Relaxed structures: Ir(001) on ZrO2(001) (tetragonal zirconia structure)

The metal film is strained to fit the substrate, and the learned potential PET-MAD placed it. DFT then relaxed the substrate's upper half and the film's two nearest planes, with the rest of the film rigid.

The interface (36 Ir, 40 O and 20 Zr atoms), relaxed in r2SCAN+rVV10:
96
Lattice="3.5935 7.187 0 -7.187 3.5935 0 0 0 28.3816" pbc="T T F"
O -5.426 3.592 5.5
O -1.832 3.592 5.5
O 1.761 3.592 5.5
O -1.832 7.185 5.5
O 1.761 7.185 5.5
Zr -3.631 3.592 6.444
Zr -0.037 3.592 6.444
Zr -3.631 7.185 6.444
Zr -0.037 7.185 6.444
Zr 3.556 7.185 6.444
O -0.031 1.795 7.387
O -3.624 5.389 7.387
O -0.031 5.389 7.387
O -3.624 8.982 7.387
O -0.031 8.982 7.387
O -5.412 3.592 8.101
O -1.819 3.592 8.101
O 1.775 3.592 8.101
O -1.819 7.186 8.101
O 1.775 7.186 8.101
Zr -1.796 1.796 9.085
Zr -5.389 5.389 9.085
Zr -1.796 5.389 9.085
Zr 1.798 5.389 9.085
Zr -1.796 8.983 9.085
O -3.594 1.797 10.118
O 0 1.797 10.118
O -3.594 5.39 10.118
O 0 5.39 10.118
O -3.594 8.984 10.118
O -5.394 3.588 10.727
O -1.793 3.603 10.728
O -5.384 7.189 10.729
O -1.796 7.188 10.681
O 1.79 7.188 10.726
Zr -3.593 3.601 11.7
Zr 0.021 3.607 11.739
Zr -3.57 7.188 11.717
Zr -0.022 7.199 11.717
Zr 3.572 7.187 11.737
O -3.531 1.81 12.694
O -0.006 1.803 12.739
O -3.667 5.388 12.694
O 0.031 5.416 12.732
O -3.638 8.973 12.727
O -1.806 7.196 13.266
O -5.464 3.567 13.394
O -1.737 3.637 13.396
O 1.661 3.596 13.412
O 1.917 7.201 13.406
Zr -1.79 1.82 14.307
Zr -5.416 5.382 14.31
Zr -1.742 5.429 14.335
Zr -1.868 8.963 14.33
Zr 1.784 5.401 14.371
O -3.593 1.821 15.146
O -3.612 5.432 15.146
O -0.026 6.149 15.128
O -3.589 8.275 15.13
O -0.01 1.832 15.43
Ir -0.644 0.534 16.992
Ir 0.619 3.132 16.992
Ir -0.627 6.578 17.037
Ir -2.991 7.867 17.04
Ir -3.003 1.86 17.066
Ir -5.424 3.044 17.123
Ir -1.788 4.216 17.125
Ir -4.209 5.399 17.066
Ir 1.785 5.426 17.184
Ir -2.392 6.049 18.936
Ir 1.193 7.26 18.95
Ir -1.226 8.397 18.935
Ir -1.223 2.422 18.951
Ir -3.606 3.629 18.955
Ir -5.988 4.837 18.951
Ir -0.021 4.798 18.964
Ir -4.811 7.186 18.95
Ir -3.597 9.648 18.965
Ir -0.611 0.635 20.906
Ir -3.007 1.833 20.906
Ir -5.403 3.031 20.906
Ir 0.586 3.031 20.906
Ir -1.809 4.229 20.906
Ir -4.205 5.427 20.906
Ir 1.784 5.427 20.906
Ir -0.611 6.624 20.906
Ir -3.007 7.822 20.906
Ir -1.21 2.432 22.823
Ir -3.606 3.63 22.823
Ir -6.002 4.828 22.823
Ir -0.013 4.828 22.823
Ir -2.408 6.025 22.823
Ir -4.804 7.223 22.823
Ir 1.185 7.223 22.823
Ir -1.21 8.421 22.823
Ir -3.606 9.619 22.823

The substrate's slab alone (40 O and 20 Zr atoms), relaxed in r2SCAN+rVV10:
60
Lattice="3.5935 7.187 0 -7.187 3.5935 0 0 0 28.3816" pbc="T T F"
O -5.426 3.592 5.5
O -1.832 3.592 5.5
O 1.761 3.592 5.5
O -1.832 7.185 5.5
O 1.761 7.185 5.5
Zr -3.631 3.592 6.444
Zr -0.037 3.592 6.444
Zr -3.631 7.185 6.444
Zr -0.037 7.185 6.444
Zr 3.556 7.185 6.444
O -0.031 1.795 7.387
O -3.624 5.389 7.387
O -0.031 5.389 7.387
O -3.624 8.982 7.387
O -0.031 8.982 7.387
O -5.412 3.592 8.101
O -1.819 3.592 8.101
O 1.775 3.592 8.101
O -1.819 7.186 8.101
O 1.775 7.186 8.101
Zr -1.796 1.796 9.085
Zr -5.389 5.389 9.085
Zr -1.796 5.389 9.085
Zr 1.798 5.389 9.085
Zr -1.796 8.983 9.085
O -3.594 1.797 10.118
O 0 1.797 10.118
O -3.594 5.39 10.118
O 0 5.39 10.118
O -3.594 8.984 10.118
O -5.391 3.593 10.73
O -1.798 3.593 10.73
O 1.795 3.593 10.73
O -1.798 7.187 10.73
O 1.795 7.187 10.73
Zr -3.595 3.588 11.728
Zr -0.001 3.588 11.728
Zr -3.595 7.181 11.728
Zr -0.001 7.181 11.728
Zr -3.595 10.775 11.728
O -0.005 1.791 12.699
O -3.599 5.385 12.699
O -0.005 5.385 12.699
O -3.599 8.978 12.699
O -0.005 8.978 12.699
O -5.401 3.587 13.439
O -1.808 3.587 13.439
O 1.786 3.587 13.439
O -1.808 7.181 13.439
O 1.786 7.181 13.439
Zr -1.816 1.79 14.374
Zr -5.41 5.384 14.374
Zr -1.816 5.384 14.374
Zr 1.777 5.384 14.374
Zr -1.816 8.977 14.374
O -0.018 1.79 15.314
O -3.611 5.384 15.314
O -0.018 5.384 15.314
O -3.611 8.977 15.314
O -0.018 8.977 15.314

The strained film alone (36 Ir atoms), relaxed in r2SCAN+rVV10:
36
Lattice="3.5935 7.187 0 -7.187 3.5935 0 0 0 28.3816" pbc="T T F"
Ir -0.576 0.678 17.525
Ir -2.971 1.876 17.525
Ir -5.367 3.074 17.525
Ir 0.622 3.074 17.525
Ir -1.773 4.272 17.525
Ir -4.169 5.47 17.525
Ir 1.82 5.47 17.525
Ir -0.576 6.667 17.525
Ir -2.971 7.865 17.525
Ir -1.174 2.475 19.366
Ir -3.569 3.673 19.366
Ir -5.965 4.871 19.366
Ir 0.024 4.871 19.366
Ir -2.372 6.068 19.366
Ir -4.767 7.266 19.366
Ir 1.222 7.266 19.366
Ir -1.174 8.464 19.366
Ir -3.569 9.662 19.366
Ir -0.574 0.679 21.322
Ir -2.97 1.877 21.322
Ir -5.366 3.075 21.322
Ir 0.623 3.075 21.322
Ir -1.772 4.273 21.322
Ir -4.168 5.471 21.322
Ir 1.821 5.471 21.322
Ir -0.574 6.668 21.322
Ir -2.97 7.866 21.322
Ir -1.173 2.476 23.239
Ir -3.569 3.674 23.239
Ir -5.965 4.872 23.239
Ir 0.024 4.872 23.239
Ir -2.371 6.069 23.239
Ir -4.767 7.267 23.239
Ir 1.222 7.267 23.239
Ir -1.173 8.465 23.239
Ir -3.569 9.663 23.239
